Relaxed structures: I41/amd Sn(101) on Cmcm Pd3S(001)

2 cells of Sn(101) on 2 of Pd3S(001), with [1-1-1] along [1-10]; the film is strained by +4.8% and −2.9% in the plane and −0.1% along its normal. The learned potential PET-MAD placed the film on the substrate, for up to three pairs of terminations. DFT then relaxed up to 6 Å on each side of the interface, with the rest of the substrate held and the rest of the film rigid, and the same atoms of each slab alone.

The interface (Pd24S8Sn20), relaxed in r2SCAN+rVV10:
52
Lattice="4.5546 0 0 -1.7491 8.6664 0 0 0 38.4" pbc="T T F"
S 3.633 1.27 7.055
S 0.481 5.603 7.055
Pd 1.419 1.893 7.31
Pd 3.725 3.571 7.312
Pd 2.821 6.226 7.31
Pd 0.574 7.904 7.312
Pd 1.427 4.307 8.725
Pd -1.724 8.64 8.725
Pd 2.303 0.668 10.298
Pd 0.065 2.351 10.298
S 2.395 2.979 10.319
Pd -0.849 5.002 10.298
Pd 1.468 6.684 10.298
S -0.757 7.312 10.319
Pd 0 0 11.87
Pd 1.403 4.333 11.87
S 3.543 1.374 13.427
Pd 1.308 2.004 13.413
Pd 3.63 3.704 13.43
S 0.426 5.682 13.439
Pd 0.479 8.026 13.427
Pd 2.727 6.346 13.473
Pd 4.537 0.062 15.009
Pd 1.403 4.293 15.002
S -0.701 7.332 16.443
Pd -0.844 4.969 16.49
Pd 1.532 6.684 16.51
S 2.383 2.961 16.617
Pd 0.077 2.291 16.682
Pd 2.339 0.62 16.838
Pd 1.306 4.435 18.206
Pd -1.66 8.444 18.381
Sn -0.886 5.8 19.084
Sn -0.05 2.248 19.369
Sn 0.659 8.332 19.867
Sn 2.211 3.725 20.657
Sn 0.476 5.751 22.123
Sn 1.369 1.131 22.312
Sn 3.725 3.067 23.23
Sn 2.753 7.288 23.267
Sn 2.639 0.276 25.086
Sn 1.764 4.609 25.086
Sn 0.336 2.096 26.011
Sn -0.538 6.43 26.011
Sn 3.058 3.625 27.893
Sn 2.183 7.959 27.893
Sn 1.631 1.12 28.822
Sn 0.756 5.453 28.822
Sn -0.342 2.711 30.629
Sn -1.216 7.045 30.629
Sn 2.856 0.138 31.454
Sn 1.981 4.471 31.454

The strained slab of I41/amd Sn(101) alone (Sn20), relaxed in r2SCAN+rVV10:
20
Lattice="4.5546 0 0 -1.7491 8.6664 0 0 0 25.6" pbc="T T F"
Sn 0.184 2.234 6.692
Sn -0.824 6.598 7.114
Sn 1.51 8.469 7.634
Sn 2.504 3.894 7.693
Sn 1.276 1.362 9.458
Sn 0.545 5.521 9.571
Sn 2.772 7.456 10.364
Sn 3.565 3.087 10.528
Sn 2.65 0.293 12.409
Sn 1.775 4.626 12.409
Sn 0.347 2.113 13.334
Sn -0.527 6.446 13.334
Sn 3.069 3.642 15.216
Sn 2.195 7.975 15.216
Sn 1.642 1.137 16.144
Sn 0.768 5.47 16.144
Sn -0.33 2.728 17.952
Sn -1.205 7.061 17.952
Sn 2.867 0.155 18.776
Sn 1.992 4.488 18.776

The interface (Pd24S8Sn20), relaxed in r2SCAN+rVV10:
52
Lattice="4.5546 0 0 -1.7491 8.6664 0 0 0 38.4" pbc="T T F"
Pd 1.495 4.212 6.792
Pd -1.657 8.545 6.792
S 3.591 1.329 8.108
S 0.44 5.662 8.108
Pd 1.386 1.92 8.255
Pd 3.707 3.608 8.256
Pd 2.789 6.253 8.255
Pd 0.556 7.942 8.256
Pd 1.413 4.323 9.762
Pd -1.739 8.657 9.762
Pd 2.302 0.662 11.329
Pd 0.067 2.349 11.33
S 2.398 2.972 11.337
Pd -0.85 4.995 11.329
Pd 1.47 6.683 11.33
S -0.754 7.305 11.337
Pd 0 0 12.892
Pd 1.403 4.333 12.892
S 3.58 1.389 14.445
Pd 2.752 6.332 14.416
Pd 1.338 2.015 14.459
Pd 3.65 3.721 14.491
S 0.46 5.688 14.477
Pd 0.489 8.033 14.462
Pd 2.759 8.637 15.993
Pd 1.434 4.351 16.073
Pd 2.259 0.554 17.482
Pd -0.79 4.943 17.534
S -0.76 7.26 17.466
S 2.387 2.929 17.651
Pd 0.052 2.243 17.772
Pd 1.594 6.624 18.169
Sn 0.939 4.288 19.52
Sn 0.488 8.407 20.013
Sn -0.095 1.606 20.487
Sn 3.136 6.153 20.509
Sn 2.567 3.281 22.289
Sn 1.612 7.487 22.754
Sn 1.143 0.754 23.35
Sn 0.284 4.873 23.498
Sn 3.808 2.195 25.323
Sn 2.933 6.528 25.323
Sn 1.505 4.016 26.249
Sn 0.631 8.349 26.249
Sn 0.547 1.211 28.131
Sn -0.328 5.544 28.131
Sn 2.8 3.039 29.059
Sn 1.926 7.372 29.059
Sn 1.702 0.297 30.866
Sn 0.828 4.63 30.866
Sn 4.025 2.057 31.691
Sn 3.15 6.39 31.691
